Relaxed structures: P-3m1 Ag2BaS2(0001) on P-3m1 AgScSe2(10-10)

3 cells of Ag2BaS2(0001) on 2 of AgScSe2(10-10), with [01-10] along [1-21-3]; the film is strained by +3.1% and +0.9% in the plane and −1.7% along its normal. The learned potential PET-MAD placed the film on the substrate, for up to three pairs of terminations. DFT then relaxed up to 6 Å on each side of the interface, with the rest of the substrate held and the rest of the film rigid, and the same atoms of each slab alone.

The interface (38 Ag, 12 Ba, 24 S, 14 Sc and 28 Se atoms), relaxed in r2SCAN+rVV10:
116
Lattice="3.8851 6.591 0 -3.8851 6.591 0 0 0 64" pbc="T T F"
Se -1.942 8.192 6.864
Se 1.943 8.192 6.864
Sc -0.001 2.927 8.047
Sc -0.001 9.518 8.047
Ag -0.004 6.527 8.104
Ag -0.004 13.118 8.104
Se -1.944 4.685 8.959
Se 1.941 4.685 8.959
Se 0 1.694 10.343
Se 0 8.285 10.343
Ag -1.945 6.482 11.283
Ag 1.94 6.482 11.283
Sc -1.943 9.883 11.344
Sc 1.942 9.883 11.344
Se 0 4.833 12.456
Se 0 11.424 12.456
Se -1.942 8.349 13.577
Se 1.942 8.349 13.577
Ag 0 0 14.699
Sc 0 3.295 14.699
Ag 0 6.591 14.699
Sc 0 9.886 14.699
Se -1.942 4.833 15.82
Se 1.942 4.833 15.82
Se 0 1.758 16.942
Se 0 8.349 16.942
Sc -1.942 3.295 18.064
Sc 1.943 3.295 18.064
Ag -1.942 6.591 18.064
Ag 1.942 6.591 18.064
Se 0 4.833 19.185
Se 0 11.424 19.185
Se -1.942 8.349 20.307
Se 1.942 8.349 20.307
Ag 0 0 21.428
Sc 0 3.295 21.428
Ag 0 6.591 21.428
Sc 0 9.886 21.428
Se -1.942 4.833 22.55
Se 1.942 4.833 22.55
Se 0 1.758 23.671
Se 0 8.349 23.671
Sc -1.893 9.926 24.747
Sc 1.906 9.912 24.766
Ag -2.056 6.667 24.86
Ag 2.082 6.684 24.988
Se -0.007 4.941 25.691
Se 0.019 11.395 25.901
Se -1.95 8.533 27.184
Se 1.919 8.582 27.173
Sc 0.009 3.649 27.922
Ag -0.084 6.809 27.948
Ag 0.041 0.227 27.995
Sc -0.023 10.118 28.547
Se 1.91 5.216 28.823
Se -1.841 5.06 29.187
Ag -1.186 7.219 30.833
Ag -1.027 3.053 30.881
S 0.016 9.454 31.168
Ag 2.684 5.264 31.279
S 0.083 0.886 31.627
S 0.155 5.206 32.054
Ba -2.484 5.224 33.51
Ba 1.414 7.477 33.533
Ba 1.433 2.964 33.551
S -1.159 3.04 35.329
S 2.731 5.227 35.32
S -1.16 7.391 35.332
Ag 0.158 0.826 36.187
Ag 0.158 5.22 36.187
Ag 0.158 9.614 36.187
Ag -1.155 3.022 37.948
Ag 2.73 5.219 37.948
Ag -1.155 7.416 37.948
S 0.142 0.827 38.807
S 0.142 5.221 38.807
S 0.142 9.615 38.807
Ba 1.446 3.023 40.61
Ba -2.439 5.22 40.61
Ba 1.446 7.417 40.61
S -1.136 3.024 42.411
S 2.748 5.221 42.411
S -1.136 7.418 42.411
Ag 0.158 0.826 43.269
Ag 0.158 5.22 43.269
Ag 0.158 9.614 43.269
Ag -1.155 3.022 45.03
Ag 2.73 5.219 45.03
Ag -1.155 7.416 45.03
S 0.142 0.827 45.889
S 0.142 5.221 45.889
S 0.142 9.615 45.889
Ba 1.446 3.023 47.691
Ba -2.439 5.22 47.691
Ba 1.446 7.417 47.691
S -1.136 3.024 49.492
S 2.748 5.221 49.492
S -1.136 7.418 49.492
Ag 0.158 0.826 50.35
Ag 0.158 5.22 50.35
Ag 0.158 9.614 50.35
Ag -1.155 3.022 52.112
Ag 2.73 5.219 52.112
Ag -1.155 7.416 52.112
S 0.157 0.826 52.983
S 0.157 5.22 52.983
S 0.157 9.613 52.983
Ba 1.469 3.023 54.789
Ba -2.416 5.22 54.789
Ba 1.469 7.417 54.789
S -1.119 3.022 56.681
S 2.766 5.219 56.681
S -1.119 7.416 56.681
Ag 0.186 0.825 57.122
Ag 0.186 5.219 57.122
Ag 0.186 9.613 57.122

The strained slab of P-3m1 Ag2BaS2(0001) alone (24 Ag, 12 Ba and 24 S atoms), relaxed in r2SCAN+rVV10:
60
Lattice="3.8851 6.591 0 -3.8851 6.591 0 0 0 40.32" pbc="T T F"
Ag -1.178 3.022 7.187
Ag 2.707 5.219 7.187
Ag -1.178 7.416 7.187
S 0.131 0.827 7.629
S 0.131 5.221 7.629
S 0.131 9.615 7.629
Ba 1.428 3.024 9.522
Ba -2.457 5.221 9.522
Ba 1.428 7.418 9.522
S -1.145 3.023 11.327
S 2.74 5.221 11.327
S -1.145 7.417 11.327
Ag 0.158 0.826 12.199
Ag 0.158 5.22 12.199
Ag 0.158 9.614 12.199
Ag -1.155 3.023 13.96
Ag 2.73 5.22 13.96
Ag -1.155 7.417 13.96
S 0.142 0.828 14.819
S 0.142 5.222 14.819
S 0.142 9.616 14.819
Ba 1.446 3.024 16.621
Ba -2.439 5.221 16.621
Ba 1.446 7.418 16.621
S -1.136 3.025 18.422
S 2.748 5.222 18.422
S -1.136 7.419 18.422
Ag 0.158 0.826 19.28
Ag 0.158 5.22 19.28
Ag 0.158 9.614 19.28
Ag -1.155 3.023 21.042
Ag 2.73 5.22 21.042
Ag -1.155 7.417 21.042
S 0.142 0.828 21.9
S 0.142 5.222 21.9
S 0.142 9.616 21.9
Ba 1.446 3.024 23.703
Ba -2.439 5.221 23.703
Ba 1.446 7.418 23.703
S -1.136 3.025 25.504
S 2.748 5.222 25.504
S -1.136 7.419 25.504
Ag 0.158 0.826 26.362
Ag 0.158 5.22 26.362
Ag 0.158 9.614 26.362
Ag -1.155 3.023 28.123
Ag 2.73 5.22 28.123
Ag -1.155 7.417 28.123
S 0.157 0.826 28.995
S 0.157 5.22 28.995
S 0.157 9.614 28.995
Ba 1.469 3.024 30.8
Ba -2.416 5.221 30.8
Ba 1.469 7.418 30.8
S -1.119 3.023 32.692
S 2.766 5.22 32.692
S -1.119 7.417 32.692
Ag 0.186 0.826 33.133
Ag 0.186 5.22 33.133
Ag 0.186 9.614 33.133
